Relaxed surfaces of AlPt8 (I4/mmm)

Miller indices refer to the conventional cell with roughly a = 8.3 Å, c = 3.9 Å. A slab's termination, or an adsorbate's site, needn't be the most stable one. Unless it was free, the lattice is the bulk crystal's, which may come from another functional.

A (301) slab (5 Al and 40 Pt atoms), relaxed in r2SCAN:
45
Lattice="8.3053 0 0 4.1381 7.201 0 0 0 23.3297" pbc="T T F"
Pt 5.499 1.598 7.102
Pt 8.299 1.569 7.132
Pt 4.125 3.971 7.102
Pt 5.495 6.414 7.132
Pt 6.889 3.987 7.179
Pt 9.692 3.979 7.185
Pt 8.279 6.42 7.185
Pt 11.078 6.411 7.151
Al 2.78 1.609 7.266
Al 0 0 9.303
Pt 2.72 0.01 9.375
Pt 1.364 2.353 9.375
Pt 4.141 2.397 9.389
Pt 11.07 4.839 9.442
Pt 9.711 7.187 9.442
Pt 6.938 2.373 9.45
Pt 5.515 4.833 9.45
Pt 8.308 4.808 9.506
Pt 1.365 0.79 11.592
Pt 6.93 0.756 11.605
Pt 4.108 5.631 11.605
Pt 4.173 0.777 11.665
Pt 2.753 3.231 11.665
Pt 5.561 3.218 11.737
Pt 8.302 3.252 11.725
Pt 6.956 5.577 11.725
Al 9.685 5.604 11.665
Pt 11.061 6.401 13.824
Pt 2.784 1.611 13.94
Pt 8.293 1.635 13.879
Pt 9.659 4.022 13.888
Pt 5.549 6.376 13.879
Pt 8.3 6.37 13.888
Pt 5.562 1.655 13.955
Pt 4.206 3.998 13.955
Al 6.926 4.008 14.026
Pt 5.539 0.029 16.145
Al 4.146 2.399 16.064
Pt 2.785 4.789 16.145
Pt 0.037 0.021 16.151
Pt 2.801 0.037 16.228
Pt 1.427 2.41 16.228
Pt 6.932 2.44 16.198
Pt 5.569 4.795 16.198
Pt 8.291 4.798 16.179

A (411) slab (6 Al and 48 Pt atoms), relaxed in r2SCAN:
54
Lattice="8.3053 0 0 1.4084 9.0835 0 0 0 24.3636" pbc="T T F"
Pt 1.358 2.081 7.312
Pt 4.226 2.128 7.342
Pt 6.905 2.086 7.308
Pt 6.937 8.92 7.69
Pt 4.192 8.966 7.7
Al 1.409 9.01 7.867
Pt 2.735 6.769 8.21
Pt 5.527 6.716 8.305
Pt 8.349 6.745 8.333
Pt 4.132 4.452 8.748
Pt 6.904 4.425 8.836
Pt 1.394 4.457 8.807
Al 5.546 2.112 9.512
Pt 8.276 2.138 9.567
Pt 2.793 2.191 9.582
Pt 2.787 8.85 10.094
Pt 5.585 8.893 10.144
Pt 8.314 8.897 10.075
Pt 1.421 6.489 10.718
Pt 4.15 6.479 10.694
Pt 6.939 6.522 10.768
Al 2.779 4.236 11.226
Pt 5.495 4.195 11.193
Pt 8.355 4.274 11.325
Pt 4.171 1.945 11.829
Pt 6.897 1.91 11.84
Pt 1.41 1.935 11.893
Pt 1.406 8.612 12.471
Pt 4.225 8.637 12.524
Pt 6.951 8.602 12.534
Pt 2.767 6.273 13.038
Al 8.344 6.31 13.138
Pt 5.627 6.352 13.171
Pt 4.183 4.025 13.596
Pt 1.396 4.058 13.645
Pt 6.972 4.067 13.669
Pt 5.537 1.653 14.219
Pt 2.808 1.65 14.289
Pt 8.335 1.696 14.269
Pt 2.846 8.409 14.797
Pt 8.329 8.356 14.781
Al 5.576 8.434 14.851
Pt 4.218 6.122 15.527
Pt 1.423 6.09 15.556
Pt 6.99 6.095 15.616
Pt 2.773 3.802 16.03
Pt 5.595 3.831 16.059
Pt 8.387 3.777 16.154
Al 1.408 1.537 16.497
Pt 4.185 1.627 16.674
Pt 6.931 1.581 16.663
Pt 6.896 8.419 17.022
Pt 1.459 8.466 17.052
Pt 4.217 8.46 17.056

A (211) slab (4 Al and 32 Pt atoms), relaxed in r2SCAN:
36
Lattice="6.1991 0 0 -1.848 8.0971 0 0 0 24.151" pbc="T T F"
Pt 2.35 1.998 7.311
Pt 1.627 4.698 7.265
Pt 1.112 7.327 7.292
Pt -0.091 2.816 7.93
Pt 0.567 0.158 8.066
Al -0.603 5.534 8.164
Pt 3.203 6.379 8.74
Pt 3.791 3.737 8.82
Pt 4.375 0.983 8.906
Pt 1.884 1.839 9.923
Pt 1.266 4.555 9.881
Pt 0.616 7.251 9.871
Pt 5.586 2.675 10.716
Pt 4.938 5.448 10.674
Al 4.337 8.087 10.687
Pt 2.542 6.279 11.623
Pt 3.821 0.878 11.66
Pt 3.152 3.536 11.692
Pt 1.146 1.671 12.491
Pt 0.577 4.366 12.527
Pt -0.033 7.11 12.459
Pt 3.732 7.971 13.435
Al 4.981 2.558 13.464
Pt 4.38 5.198 13.477
Pt 3.083 0.709 14.228
Pt 2.503 3.395 14.28
Pt 1.853 6.09 14.27
Pt 0.592 1.566 15.245
Pt -0.672 6.909 15.331
Pt -0.084 4.266 15.411
Al 3.722 5.111 15.987
Pt 4.4 2.39 16.085
Pt 3.21 7.83 16.221
Pt 2.617 0.551 16.84
Pt 2.007 3.319 16.859
Pt 1.492 5.947 16.886

A (110) slab (3 Al and 24 Pt atoms), relaxed in r2SCAN:
27
Lattice="3.9083 0 0 1.9542 5.883 0 0 0 29.8535" pbc="T T F"
Pt 1.954 0 7.167
Pt 3.908 1.912 7.196
Pt 1.954 3.971 7.196
Al 0 0 9.02
Pt 1.954 1.918 9.059
Pt 3.908 3.965 9.059
Pt 1.954 0 10.949
Pt 3.908 1.926 10.982
Pt 1.954 3.957 10.982
Pt 0 0 13.023
Pt 1.954 1.932 12.987
Pt 3.908 3.951 12.987
Al 1.954 0 14.927
Pt 3.908 1.915 14.927
Pt 1.954 3.968 14.927
Pt 0 0 16.831
Pt 1.954 1.932 16.866
Pt 3.908 3.951 16.866
Pt 1.954 0 18.905
Pt 3.908 1.926 18.872
Pt 1.954 3.957 18.872
Al 0 0 20.834
Pt 1.954 1.918 20.795
Pt 3.908 3.965 20.795
Pt 1.954 0 22.687
Pt 3.908 1.912 22.657
Pt 1.954 3.971 22.657
